Relaxed point defects in KGaO2 (Pbca)

Each is one defect in a periodic cell, named by the atoms that it adds and removes. Nearby atoms may have rearranged, and its site needn't be the most stable one. Unless it was free, the lattice is the bulk crystal's, which may come from another functional.

One O vacancy (Ga32K32O63, charge +2), loosely relaxed in r2SCAN:
127
Lattice="11.0153 0 0 0 11.0459 0 0 0 15.8149" pbc="T T T"
O 10.534 3.392 0.231
O 8.695 8.767 0.244
O 4.965 3.354 0.293
O 3.178 8.858 0.262
Ga 0.916 2.411 0.75
K 9.444 0.093 0.912
K 4.126 0.217 0.97
Ga 6.613 2.915 1.034
K 4.137 5.793 1.024
K 9.545 5.794 0.971
Ga 1.556 8.448 1.012
Ga 7.067 8.401 1.028
O 7.379 4.5 1.608
O 6.396 10.044 1.56
O 0.815 10.051 1.587
O 0.979 1.867 2.444
O 6.36 1.834 2.496
O 1.917 7.309 2.462
O 7.309 7.368 2.534
K 3.8 2.887 2.925
K 9.257 2.889 2.924
K 4.481 8.504 2.903
K 9.833 8.528 2.92
Ga 1.322 0.086 2.999
Ga 6.809 0.105 2.984
Ga 6.919 5.623 3
O 5.15 5.277 3.399
O 10.641 5.258 3.353
Ga 1.261 5.955 3.411
O 3.082 10.815 3.41
O 8.6 10.893 3.359
O 2.437 5.157 4.475
O 7.909 5.32 4.539
O 5.843 10.774 4.506
O 0.336 10.922 4.524
Ga 4.094 0.11 4.941
Ga 9.556 0.113 4.916
Ga 4.211 5.621 4.943
K 6.563 2.923 5.049
Ga 9.663 5.601 4.962
K 1.055 2.844 5.07
K 7.128 8.431 5.076
K 1.752 8.666 5.114
O 9.133 1.829 5.434
O 3.694 1.855 5.39
O 10.335 7.287 5.361
O 4.442 7.389 5.386
O 9.124 9.947 6.23
O 4.646 4.522 6.337
O 10.198 4.473 6.296
O 3.645 10.069 6.363
Ga 9.912 8.383 6.833
K 6.885 0.197 6.943
Ga 3.926 2.901 6.891
Ga 9.424 2.892 6.906
Ga 4.347 8.438 6.912
K 1.374 0.243 6.978
K 1.441 5.733 6.986
K 6.897 5.708 6.987
O 2.305 3.33 7.649
O 5.99 8.832 7.64
O 0.481 8.872 7.641
O 7.833 3.36 7.697
O 8.716 7.641 8.017
O 5.087 2.168 8.114
O 10.586 2.154 8.124
O 3.22 7.72 8.172
Ga 1.173 2.624 8.916
Ga 6.682 2.62 8.93
K 4.103 5.306 8.917
K 9.615 5.306 8.886
Ga 7.154 8.135 8.894
Ga 1.596 8.16 8.931
K 4.216 10.842 8.912
K 9.712 10.795 8.883
O 1.939 1.042 9.495
O 7.464 1.041 9.51
O 0.828 6.577 9.506
O 6.361 6.576 9.501
O 7.473 9.228 10.346
O 0.907 3.717 10.366
O 6.384 3.708 10.384
O 1.83 9.233 10.404
K 3.846 2.571 10.797
K 9.358 2.605 10.755
K 4.458 8.134 10.772
Ga 1.3 5.442 10.881
Ga 6.802 5.438 10.883
K 9.976 8.127 10.856
Ga 7.045 10.943 10.895
Ga 1.477 10.976 10.887
O 5.276 0.214 11.324
O 3.053 5.822 11.321
O 8.572 5.779 11.282
O 10.742 0.302 11.353
O 2.5 0.288 12.384
O 0.315 5.736 12.422
O 5.817 5.775 12.417
O 8.01 0.208 12.454
K 1.072 2.594 12.815
K 6.596 2.563 12.826
Ga 4.05 5.448 12.825
Ga 9.55 5.429 12.796
K 1.731 8.057 12.842
Ga 4.245 10.948 12.816
K 7.178 8.106 12.879
Ga 9.781 10.979 12.879
O 3.643 3.703 13.308
O 9.143 3.69 13.297
O 4.583 9.207 13.348
O 10.254 9.269 13.419
O 4.693 1.025 14.226
O 9.101 6.55 14.192
O 10.238 1.068 14.314
O 3.574 6.518 14.267
Ga 3.967 2.628 14.743
K 1.478 10.696 14.7
Ga 9.35 2.634 14.763
K 1.308 5.263 14.782
K 6.825 5.301 14.816
Ga 4.317 8.129 14.81
Ga 9.868 8.116 14.796
K 6.894 10.8 14.807
O 2.306 2.194 15.509
O 7.763 2.205 15.581
O 5.896 7.657 15.639
O 0.413 7.609 15.673

One O vacancy (Ga32K32O63, charge +1, atomic moments summing to 0.6 μB), relaxed in r2SCAN:
127
Lattice="11.0153 0 0 0 11.0459 0 0 0 15.8149" pbc="T T T"
O 3.182 8.903 0.215
O 8.696 8.853 0.218
O 5.048 3.355 0.275
O 10.544 3.418 0.278
K 4.124 0.232 0.991
K 9.592 0.176 0.953
Ga 1.095 2.897 1.046
Ga 6.673 2.911 1.043
K 4.176 5.751 0.987
K 9.575 5.816 0.956
Ga 1.589 8.403 0.987
Ga 7.09 8.427 1.021
O 7.421 4.506 1.601
O 6.367 10.037 1.582
O 0.84 9.967 1.654
O 1.952 7.175 2.345
O 0.942 1.845 2.516
O 6.405 1.834 2.511
O 7.347 7.366 2.508
K 9.284 2.9 2.929
K 4.468 8.464 2.874
K 9.885 8.47 2.915
Ga 1.321 0.079 3.013
Ga 6.823 0.094 2.993
K 3.866 2.86 2.957
Ga 1.398 5.559 2.997
Ga 6.962 5.622 2.994
O 10.653 5.271 3.336
O 5.191 5.267 3.384
O 3.089 10.799 3.402
O 8.605 10.845 3.374
O 2.448 5.092 4.407
O 7.939 5.3 4.53
O 5.843 10.771 4.515
O 0.33 10.859 4.538
Ga 4.081 0.074 4.939
Ga 9.557 0.093 4.929
Ga 4.19 5.581 4.897
Ga 9.712 5.603 4.928
K 6.584 2.928 5.048
K 1.701 8.485 4.967
K 1.064 2.821 5.092
K 7.154 8.423 5.05
O 3.694 1.815 5.42
O 9.13 1.815 5.444
O 4.442 7.344 5.372
O 10.194 7.323 5.393
O 4.641 4.503 6.316
O 10.203 4.47 6.29
O 3.589 10.012 6.327
O 9.099 9.981 6.285
K 6.863 0.2 6.946
Ga 3.921 2.892 6.895
Ga 9.426 2.896 6.903
K 1.452 5.735 6.897
Ga 4.317 8.403 6.885
Ga 9.866 8.397 6.864
K 1.351 0.19 6.974
K 6.898 5.722 6.957
O 5.958 8.819 7.62
O 2.305 3.332 7.665
O 7.831 3.364 7.703
O 0.452 8.853 7.657
O 5.078 2.172 8.13
O 10.582 2.165 8.135
O 8.695 7.669 8.085
O 3.209 7.696 8.168
Ga 1.173 2.616 8.93
Ga 6.675 2.626 8.937
K 4.083 5.295 8.906
K 9.612 5.311 8.865
Ga 1.585 8.139 8.923
Ga 7.101 8.136 8.901
K 4.192 10.824 8.89
K 9.679 10.813 8.888
O 1.938 1.028 9.505
O 7.437 1.04 9.516
O 0.837 6.538 9.472
O 6.334 6.561 9.498
O 0.924 3.696 10.397
O 6.379 3.703 10.399
O 1.816 9.216 10.399
O 7.384 9.23 10.356
K 3.833 2.583 10.805
K 9.342 2.625 10.785
K 4.433 8.127 10.792
K 9.953 8.116 10.82
Ga 1.299 5.441 10.88
Ga 6.798 5.437 10.886
Ga 1.456 10.959 10.895
Ga 6.98 10.953 10.899
O 5.211 0.241 11.325
O 10.711 0.297 11.314
O 8.575 5.75 11.273
O 3.057 5.804 11.316
O 2.443 0.233 12.429
O 7.958 0.221 12.439
O 0.304 5.786 12.399
O 5.823 5.79 12.42
Ga 9.551 5.447 12.804
Ga 4.055 5.455 12.826
Ga 4.211 10.953 12.839
Ga 9.739 10.992 12.843
K 1.074 2.593 12.867
K 6.59 2.583 12.887
K 1.701 8.14 12.903
K 7.178 8.141 12.892
O 3.671 3.708 13.31
O 9.17 3.716 13.336
O 4.613 9.215 13.336
O 10.181 9.268 13.349
O 9.082 6.582 14.182
O 4.622 1.034 14.255
O 10.201 1.071 14.25
O 3.581 6.538 14.254
Ga 3.947 2.667 14.79
Ga 9.417 2.651 14.807
K 1.302 5.307 14.759
K 6.845 5.306 14.824
Ga 4.336 8.143 14.803
Ga 9.851 8.158 14.773
K 6.909 10.845 14.838
K 1.455 10.892 14.866
O 7.82 2.192 15.604
O 2.309 2.352 15.625
O 0.42 7.666 15.598
O 5.916 7.673 15.635

One K vacancy (Ga32K31O64, charge -1), relaxed in r2SCAN:
127
Lattice="11.0153 0 0 0 11.0459 0 0 0 15.8149" pbc="T T T"
O 5.091 3.357 0.227
O 3.149 8.81 0.222
O 8.711 8.822 0.246
O 10.502 3.376 0.271
K 9.557 0.188 0.958
Ga 6.713 2.909 0.988
Ga 1.12 2.951 1.018
K 4.167 5.734 1.033
K 9.664 5.764 0.988
Ga 1.539 8.402 1.001
Ga 7.098 8.415 1.045
O 7.428 4.527 1.547
O 1.923 4.493 1.643
O 0.775 9.98 1.6
O 6.387 10.017 1.611
O 0.857 1.806 2.427
O 6.616 1.887 2.509
O 7.346 7.324 2.508
O 1.789 7.363 2.503
K 3.868 2.591 2.667
K 4.345 8.686 2.717
Ga 1.293 0.084 2.948
K 9.301 2.913 2.907
K 9.937 8.432 2.911
Ga 6.812 0.114 2.971
Ga 1.446 5.623 3.01
Ga 6.949 5.582 2.984
O 5.201 5.164 3.419
O 10.693 5.249 3.401
O 8.571 10.75 3.417
O 3.055 10.887 3.392
O 7.945 5.254 4.512
O 0.324 10.82 4.506
O 5.824 10.889 4.515
O 2.412 5.357 4.556
Ga 4.045 0.124 4.914
Ga 9.566 0.08 4.917
K 1.107 2.943 4.935
Ga 4.204 5.617 4.902
Ga 9.711 5.596 4.921
K 7.156 8.497 4.95
K 6.524 2.935 4.998
K 1.701 8.446 4.998
O 9.149 1.811 5.432
O 3.663 1.867 5.413
O 10.116 7.332 5.424
O 4.604 7.377 5.358
O 10.183 4.481 6.319
O 3.603 10.04 6.312
O 9.107 10.015 6.326
O 4.64 4.543 6.353
Ga 4.353 8.429 6.85
K 1.334 0.228 6.919
K 6.858 0.23 6.925
Ga 3.916 2.924 6.892
Ga 9.425 2.891 6.891
K 1.413 5.731 6.941
K 6.925 5.747 6.912
Ga 9.855 8.418 6.884
O 5.973 8.856 7.64
O 2.301 3.336 7.69
O 7.817 3.344 7.689
O 0.457 8.866 7.664
O 5.06 2.184 8.142
O 3.216 7.72 8.123
O 10.557 2.175 8.162
O 8.727 7.7 8.153
Ga 1.159 2.616 8.941
Ga 6.669 2.623 8.939
K 4.092 5.32 8.895
K 9.617 5.297 8.875
Ga 1.598 8.141 8.917
Ga 7.103 8.146 8.914
K 4.16 10.821 8.878
K 9.661 10.813 8.889
O 1.897 1.014 9.512
O 7.416 1.029 9.525
O 0.857 6.539 9.485
O 6.361 6.545 9.475
O 0.908 3.699 10.408
O 6.399 3.7 10.407
O 1.839 9.204 10.398
O 7.359 9.22 10.388
K 3.833 2.581 10.808
K 9.339 2.583 10.806
K 4.447 8.115 10.821
K 9.95 8.1 10.812
Ga 1.311 5.441 10.903
Ga 6.824 5.441 10.883
Ga 1.418 10.935 10.902
Ga 6.964 10.95 10.925
O 5.176 0.203 11.294
O 10.661 0.213 11.306
O 8.604 5.725 11.277
O 3.082 5.769 11.302
O 2.396 0.191 12.432
O 0.325 5.795 12.421
O 5.844 5.841 12.391
O 7.932 0.211 12.473
Ga 4.09 5.438 12.82
Ga 9.574 5.418 12.823
Ga 4.176 10.936 12.823
K 1.096 2.569 12.909
K 6.581 2.578 12.938
Ga 9.722 10.94 12.877
K 1.678 8.173 12.982
K 7.199 8.176 12.952
O 3.785 3.683 13.282
O 9.233 3.661 13.288
O 4.586 9.203 13.325
O 10.063 9.176 13.307
O 4.598 1.036 14.19
O 3.621 6.526 14.232
O 9.073 6.525 14.21
O 10.244 1.012 14.251
Ga 3.934 2.631 14.809
Ga 9.45 2.608 14.786
K 1.38 5.266 14.827
K 6.805 5.329 14.826
Ga 4.332 8.143 14.813
Ga 9.836 8.117 14.789
K 6.721 10.84 14.939
K 1.74 10.985 15.056
O 7.804 2.181 15.506
O 2.223 2.45 15.452
O 0.42 7.639 15.57
O 5.945 7.713 15.602

One Ga vacancy (Ga31K32O64, charge -3), relaxed in r2SCAN:
127
Lattice="11.0153 0 0 0 11.0459 0 0 0 15.8149" pbc="T T T"
O 10.372 3.601 0.08
O 3.279 8.695 0.324
O 8.75 8.918 0.267
K 4.031 0.12 0.953
K 9.786 0.448 1.018
Ga 6.656 2.847 0.967
K 4.444 5.647 0.952
K 9.733 5.821 1.016
Ga 7.125 8.403 0.999
Ga 1.587 8.462 1.056
O 0.929 10.137 1.484
O 7.368 4.449 1.615
O 6.265 9.908 1.628
O 2.185 5.031 1.712
K 2.949 2.71 2.114
O 6.226 1.723 2.357
O 7.412 7.3 2.442
K 9.646 3.111 2.63
O 1.614 7.722 2.732
Ga 6.759 0.064 2.942
K 9.997 8.481 2.913
O 0.674 1.691 2.97
Ga 6.976 5.593 2.999
K 4.349 8.368 2.952
Ga 1.216 0.002 3.102
Ga 1.529 5.899 3.083
O 3.026 10.69 3.449
O 8.521 10.773 3.365
O 5.209 5.354 3.46
O 10.775 5.403 3.473
O 7.959 5.277 4.525
O 5.823 10.824 4.521
O 0.187 10.401 4.552
K 6.445 2.924 4.74
O 2.424 5.698 4.735
Ga 4.042 0.078 4.902
Ga 9.535 0.066 4.879
Ga 9.721 5.633 4.938
K 7.244 8.479 4.918
K 1.213 3.195 4.951
Ga 4.235 5.659 4.983
K 1.685 8.381 5.231
O 9.084 1.789 5.395
O 3.618 1.786 5.473
O 10.047 7.366 5.484
O 4.854 7.324 5.565
O 4.679 4.467 6.334
O 10.161 4.495 6.333
O 3.617 10.01 6.339
O 9.024 10.057 6.357
K 1.309 0.257 6.795
Ga 9.402 2.885 6.828
K 6.816 0.285 6.905
Ga 3.933 2.88 6.903
K 6.94 5.726 6.898
Ga 4.384 8.436 6.936
Ga 9.817 8.483 6.907
K 1.343 5.717 7.062
O 7.82 3.334 7.686
O 2.339 3.355 7.724
O 0.401 8.905 7.763
O 5.905 8.976 7.837
O 10.562 2.178 8.087
O 3.16 7.69 8.126
O 8.697 7.697 8.145
O 5.053 2.183 8.197
Ga 1.145 2.597 8.905
Ga 6.686 2.626 8.945
K 4.123 5.291 8.894
K 9.578 5.3 8.881
Ga 7.108 8.144 8.948
K 4.104 10.828 8.862
K 9.667 10.862 8.864
Ga 1.574 8.146 8.972
O 1.84 0.966 9.437
O 7.422 1.027 9.529
O 6.372 6.526 9.461
O 0.814 6.556 9.572
O 0.884 3.667 10.377
O 6.446 3.714 10.407
O 7.441 9.186 10.421
O 1.869 9.194 10.452
K 3.808 2.496 10.745
K 4.445 8.089 10.794
K 9.35 2.578 10.853
Ga 1.297 5.389 10.934
Ga 6.86 5.456 10.897
K 9.969 8.167 10.851
Ga 1.43 10.941 10.897
Ga 6.96 10.905 10.888
O 5.166 0.083 11.239
O 10.661 0.178 11.257
O 3.071 5.745 11.293
O 8.627 5.834 11.278
O 7.917 0.169 12.429
O 2.457 0.317 12.363
O 5.841 5.885 12.364
O 0.346 5.615 12.497
Ga 4.109 5.372 12.798
Ga 4.193 10.875 12.804
Ga 9.708 10.965 12.828
K 6.559 2.532 12.912
Ga 9.556 5.427 12.855
K 7.2 8.162 12.943
K 1.684 7.958 13.038
K 1.109 2.681 13.061
O 3.925 3.576 13.101
O 8.922 3.735 13.224
O 4.426 9.102 13.283
O 10.163 9.251 13.352
O 10.141 1.125 14.119
O 4.791 0.896 14.158
O 3.649 6.419 14.241
O 9.099 6.631 14.181
Ga 3.997 2.535 14.658
Ga 9.359 2.726 14.757
K 6.932 5.268 14.786
Ga 4.348 8.043 14.796
Ga 9.892 8.178 14.829
K 1.391 10.978 14.832
K 6.995 10.796 14.903
K 1.445 4.926 15.154
O 2.423 2.196 15.385
O 6.053 7.734 15.46
O 7.814 2.074 15.584
O 0.488 7.704 15.586
O 5.213 3.37 15.777

One Ga vacancy (Ga31K32O64, charge -2, atomic moments summing to 0.8 μB), relaxed in r2SCAN:
127
Lattice="11.0153 0 0 0 11.0459 0 0 0 15.8149" pbc="T T T"
O 5.188 3.388 0.004
O 10.41 3.455 0.129
O 3.278 8.693 0.33
O 8.746 8.924 0.264
K 4.41 5.695 0.949
K 4.037 0.116 0.952
K 9.765 0.403 0.994
Ga 6.652 2.858 0.978
K 9.757 5.763 1.017
Ga 1.589 8.443 1.049
Ga 7.125 8.403 1
O 0.926 10.119 1.481
O 7.41 4.441 1.605
O 6.275 9.915 1.635
O 2.137 4.978 1.683
K 3.202 2.77 2.27
O 6.218 1.735 2.364
O 7.412 7.291 2.436
K 9.599 3.043 2.728
O 1.624 7.669 2.711
Ga 6.762 0.073 2.947
O 0.781 1.735 2.859
K 9.991 8.498 2.898
Ga 6.976 5.581 2.989
K 4.364 8.375 2.957
Ga 1.273 0.014 3.051
Ga 1.499 5.852 3.083
O 5.202 5.324 3.434
O 3.061 10.705 3.428
O 8.537 10.817 3.352
O 10.754 5.364 3.47
O 7.951 5.262 4.518
O 0.226 10.518 4.513
O 5.836 10.84 4.53
O 2.419 5.631 4.705
K 6.466 2.912 4.785
Ga 4.051 0.087 4.907
Ga 9.538 0.086 4.879
Ga 9.706 5.64 4.939
K 7.233 8.474 4.922
K 1.172 3.154 4.984
Ga 4.234 5.639 4.967
K 1.676 8.4 5.203
O 3.611 1.801 5.448
O 9.158 1.833 5.363
O 10.039 7.386 5.448
O 4.819 7.32 5.536
O 4.686 4.465 6.326
O 10.151 4.523 6.346
O 3.615 10.012 6.329
O 9.046 10.063 6.332
K 1.318 0.248 6.826
Ga 9.412 2.9 6.834
K 6.819 0.263 6.925
Ga 3.93 2.881 6.895
K 6.939 5.722 6.903
Ga 4.374 8.432 6.923
Ga 9.814 8.476 6.898
K 1.353 5.726 7.053
O 7.816 3.319 7.673
O 2.337 3.356 7.717
O 0.401 8.896 7.74
O 5.902 8.96 7.817
O 10.572 2.175 8.079
O 3.155 7.694 8.119
O 8.689 7.704 8.133
O 5.053 2.172 8.181
Ga 1.147 2.604 8.907
Ga 6.68 2.62 8.938
K 4.119 5.299 8.884
K 9.57 5.305 8.89
Ga 7.101 8.147 8.946
K 4.111 10.821 8.876
K 9.667 10.862 8.86
Ga 1.569 8.149 8.964
O 1.849 0.979 9.45
O 7.424 1.03 9.534
O 6.372 6.53 9.469
O 0.804 6.564 9.569
O 0.873 3.678 10.377
O 6.445 3.708 10.404
O 1.861 9.201 10.443
O 7.426 9.197 10.419
K 3.812 2.518 10.743
K 4.438 8.091 10.795
K 9.958 8.169 10.836
K 9.341 2.583 10.851
Ga 1.293 5.399 10.927
Ga 6.85 5.45 10.896
Ga 1.426 10.944 10.895
Ga 6.96 10.917 10.898
O 5.172 0.126 11.268
O 10.657 0.186 11.262
O 3.067 5.749 11.292
O 8.616 5.826 11.297
O 7.916 0.177 12.445
O 2.442 0.319 12.372
O 5.836 5.86 12.374
O 0.346 5.614 12.499
Ga 4.094 5.385 12.8
Ga 4.179 10.894 12.81
Ga 9.706 10.948 12.824
K 6.538 2.541 12.908
Ga 9.558 5.436 12.856
K 7.203 8.148 12.936
K 1.115 2.665 13.011
K 1.678 7.979 13.018
O 3.861 3.595 13.14
O 8.95 3.74 13.271
O 4.433 9.125 13.287
O 10.161 9.237 13.356
O 10.159 1.103 14.125
O 4.733 0.918 14.192
O 3.638 6.436 14.242
O 9.107 6.601 14.218
Ga 3.976 2.566 14.691
Ga 9.346 2.666 14.738
K 6.906 5.282 14.789
Ga 4.347 8.059 14.79
Ga 9.887 8.168 14.836
K 1.412 10.981 14.839
K 6.954 10.789 14.896
K 1.43 4.958 15.098
O 2.406 2.221 15.471
O 6.048 7.745 15.46
O 7.8 2.084 15.58
O 0.479 7.679 15.598

One interstitial O atom (Ga32K32O65, charge -2), loosely relaxed in r2SCAN:
129
Lattice="11.0153 0 0 0 11.0459 0 0 0 15.8149" pbc="T T T"
O 10.6 3.434 0.118
O 3.227 8.928 0.12
O 5.061 3.371 0.203
O 8.732 8.929 0.2
K 9.683 0.256 1.041
Ga 1.111 2.848 1.029
Ga 6.648 2.897 1.019
K 4.109 5.751 0.953
K 9.676 5.792 1.024
Ga 7.129 8.448 0.974
Ga 1.656 8.561 1.04
K 4.002 0.191 1.093
O 6.356 10.041 1.474
O 1.908 4.412 1.645
O 7.413 4.487 1.607
O 0.919 10.13 1.586
O 1.895 7.277 2.333
O 0.632 1.725 2.369
O 7.431 7.359 2.434
O 6.357 1.809 2.467
K 9.28 2.906 2.902
K 4.598 8.297 2.911
K 10.025 8.573 2.879
Ga 6.716 0.041 2.961
K 3.865 3.013 2.987
Ga 1.439 5.619 2.959
Ga 6.953 5.65 2.966
Ga 1.485 0.169 3.186
O 3.06 10.167 3.338
O 10.686 5.286 3.416
O 5.171 5.385 3.359
O 8.495 10.857 3.396
O 2.534 1.312 4.424
O 0.207 10.551 4.418
O 5.696 10.587 4.379
O 7.914 5.338 4.509
O 2.415 5.426 4.513
Ga 3.904 0.076 4.854
Ga 9.564 0.062 4.884
K 0.897 3.093 4.889
Ga 4.198 5.646 4.923
Ga 9.679 5.666 4.929
K 1.731 8.382 4.885
K 6.598 2.912 4.978
K 7.2 8.424 5.005
O 9.335 1.83 5.42
O 10.13 7.387 5.399
O 4.754 7.29 5.533
O 4.667 1.429 6.11
O 4.594 4.437 6.237
O 3.45 9.932 6.286
O 9.055 10.028 6.308
O 10.058 4.571 6.367
K 1.304 0.278 6.74
K 6.817 0.182 6.785
Ga 9.386 2.924 6.898
K 1.397 5.652 6.943
K 6.837 5.68 6.929
Ga 4.275 8.439 6.899
Ga 9.819 8.443 6.871
Ga 3.987 2.84 6.969
O 2.202 3.134 7.435
O 7.674 3.218 7.515
O 0.308 8.928 7.817
O 5.808 8.927 7.834
O 8.595 7.645 8.012
O 3.093 7.617 8.074
O 10.447 2.373 8.306
K 4.25 0.089 8.627
O 4.863 2.793 8.642
K 9.642 10.937 8.811
Ga 1.182 2.599 8.87
K 4.069 5.333 8.881
K 9.503 5.291 8.943
Ga 1.543 8.126 8.913
Ga 7.066 8.142 8.917
Ga 6.659 2.685 8.964
O 1.855 0.963 9.431
O 7.273 0.982 9.381
O 0.795 6.512 9.5
O 6.349 6.532 9.529
O 1.143 3.66 10.387
O 1.817 9.152 10.424
O 7.413 9.218 10.377
O 6.996 3.704 10.466
K 4.418 8.234 10.68
K 9.978 8.238 10.713
Ga 6.921 10.946 10.831
K 9.391 2.539 10.855
Ga 1.343 5.43 10.889
Ga 6.909 5.473 10.933
Ga 1.452 10.911 10.854
K 3.697 2.52 10.951
O 5.143 0.186 11.239
O 10.691 0.194 11.267
O 3.094 5.858 11.308
O 8.613 6.035 11.393
O 7.928 0.296 12.341
O 2.43 0.227 12.393
O 5.86 5.655 12.441
O 0.378 5.664 12.451
Ga 4.067 5.446 12.823
Ga 4.206 10.932 12.806
Ga 9.683 10.955 12.788
K 6.578 2.637 12.905
Ga 9.599 5.488 12.853
K 1.701 8.1 12.939
K 7.25 8.103 12.893
K 1.061 2.641 12.965
O 3.619 3.725 13.349
O 9.127 3.747 13.292
O 4.681 9.207 13.274
O 10.055 9.214 13.279
O 4.66 1.038 14.181
O 10.13 1.054 14.171
O 3.629 6.562 14.217
O 9.182 6.55 14.301
Ga 3.904 2.616 14.801
Ga 9.413 2.665 14.763
Ga 4.396 8.159 14.766
Ga 9.896 8.188 14.805
K 1.382 10.848 14.833
K 6.946 10.88 14.811
K 6.901 5.294 14.852
K 1.357 5.378 14.929
O 2.293 2.18 15.576
O 7.805 2.232 15.561
O 5.996 7.669 15.555
O 0.513 7.824 15.553

One interstitial O atom (Ga32K32O65, charge -1, atomic moments summing to 0.9 μB), loosely relaxed in r2SCAN:
129
Lattice="11.0153 0 0 0 11.0459 0 0 0 15.8149" pbc="T T T"
O 10.59 3.432 0.133
O 5.056 3.358 0.224
O 3.235 8.92 0.174
O 8.729 8.918 0.219
K 4.12 5.754 0.943
K 4.032 0.228 1.045
K 9.646 0.251 0.999
Ga 1.107 2.863 1.019
Ga 6.654 2.893 1.021
K 9.662 5.78 1.017
Ga 7.115 8.445 0.972
Ga 1.64 8.497 1.013
O 6.341 10.041 1.475
O 1.904 4.422 1.648
O 7.398 4.488 1.616
O 0.911 10.082 1.572
O 0.621 1.733 2.369
O 1.902 7.309 2.396
O 7.401 7.377 2.448
O 6.349 1.806 2.477
Ga 6.736 0.043 2.945
K 9.27 2.924 2.888
K 3.902 3.05 2.911
K 4.573 8.337 2.918
K 9.991 8.542 2.88
Ga 1.441 5.623 2.971
Ga 6.948 5.661 2.97
Ga 1.35 0.137 3.077
O 10.689 5.284 3.414
O 5.164 5.402 3.365
O 3.047 10.322 3.37
O 8.509 10.854 3.384
O 2.616 1.197 4.294
O 5.718 10.548 4.366
O 0.216 10.568 4.416
O 2.413 5.39 4.523
O 7.916 5.352 4.508
Ga 9.553 0.062 4.884
K 0.924 3.046 4.876
Ga 4.191 5.662 4.925
Ga 9.687 5.657 4.93
Ga 4.027 0.066 4.957
K 6.625 2.952 4.963
K 1.7 8.371 4.952
K 7.216 8.398 5.026
O 9.358 1.835 5.396
O 10.128 7.384 5.395
O 4.723 7.323 5.508
O 4.664 1.485 6.077
O 4.598 4.47 6.256
O 3.453 9.941 6.294
O 9.067 10.029 6.306
O 10.078 4.551 6.357
K 1.268 0.23 6.781
K 6.846 0.203 6.805
Ga 9.39 2.914 6.891
K 6.852 5.686 6.937
Ga 4.283 8.434 6.914
Ga 9.818 8.435 6.873
Ga 4.004 2.889 7.003
K 1.408 5.614 6.967
O 2.189 3.051 7.376
O 7.668 3.2 7.496
O 0.322 8.921 7.788
O 5.816 8.936 7.825
O 8.593 7.648 8.013
O 3.085 7.621 8.063
O 10.445 2.345 8.293
K 4.271 0.085 8.669
O 4.867 2.8 8.656
K 9.628 10.915 8.833
Ga 1.179 2.575 8.857
K 9.503 5.295 8.945
K 4.08 5.358 8.913
Ga 1.538 8.126 8.915
Ga 7.068 8.15 8.922
Ga 6.676 2.689 8.972
O 1.867 0.95 9.417
O 7.267 0.982 9.384
O 0.791 6.515 9.495
O 6.352 6.539 9.528
O 1.168 3.663 10.35
O 1.82 9.154 10.42
O 7.414 9.222 10.382
O 7.015 3.711 10.464
K 4.425 8.243 10.702
K 9.982 8.241 10.731
Ga 6.922 10.946 10.84
K 9.4 2.542 10.857
Ga 1.348 5.43 10.88
Ga 6.916 5.482 10.935
Ga 1.454 10.912 10.851
K 3.692 2.531 10.974
O 5.148 0.197 11.251
O 10.696 0.196 11.271
O 3.09 5.872 11.316
O 8.617 6.043 11.396
O 7.934 0.298 12.344
O 2.428 0.242 12.387
O 0.374 5.649 12.436
O 5.852 5.665 12.433
Ga 4.06 5.46 12.83
Ga 4.2 10.945 12.809
Ga 9.69 10.961 12.793
K 1.05 2.641 12.945
K 6.577 2.636 12.902
Ga 9.597 5.484 12.852
K 1.691 8.089 12.921
K 7.242 8.104 12.895
O 9.117 3.748 13.297
O 4.661 9.222 13.292
O 10.071 9.223 13.296
O 3.601 3.744 13.367
O 4.651 1.047 14.189
O 10.139 1.059 14.177
O 3.611 6.576 14.224
O 9.172 6.55 14.297
Ga 3.898 2.627 14.804
Ga 9.412 2.667 14.761
K 6.893 5.294 14.848
Ga 4.383 8.168 14.776
Ga 9.878 8.184 14.805
K 1.386 10.84 14.817
K 6.934 10.868 14.793
K 1.354 5.348 14.896
O 2.298 2.166 15.599
O 7.817 2.214 15.578
O 5.984 7.671 15.555
O 0.493 7.779 15.556
